Relaxed structures from a DFT study of gaseous VO; name: vanadium monoxide

They can include metastable forms and fragments. An ion may have rearranged or come apart. Learned potentials proposed many of the starting structures.

The neutral form of VO (1 O and 1 V atoms, quartet), relaxed in ωB97X-D3(BJ):
2
pbc="F F F"
V 0.78 -0.027 0.056
O -0.78 0.027 -0.056

The cation of VO (1 O and 1 V atoms, charge +1, triplet), relaxed in ωB97X-D3(BJ):
2
pbc="F F F"
V 0.756 -0.048 0.068
O -0.756 0.048 -0.068

The anion of VO (1 O and 1 V atoms, charge -1, triplet), relaxed in ωB97X-D3(BJ):
2
pbc="F F F"
V 0.794 -0.045 0.062
O -0.794 0.045 -0.062
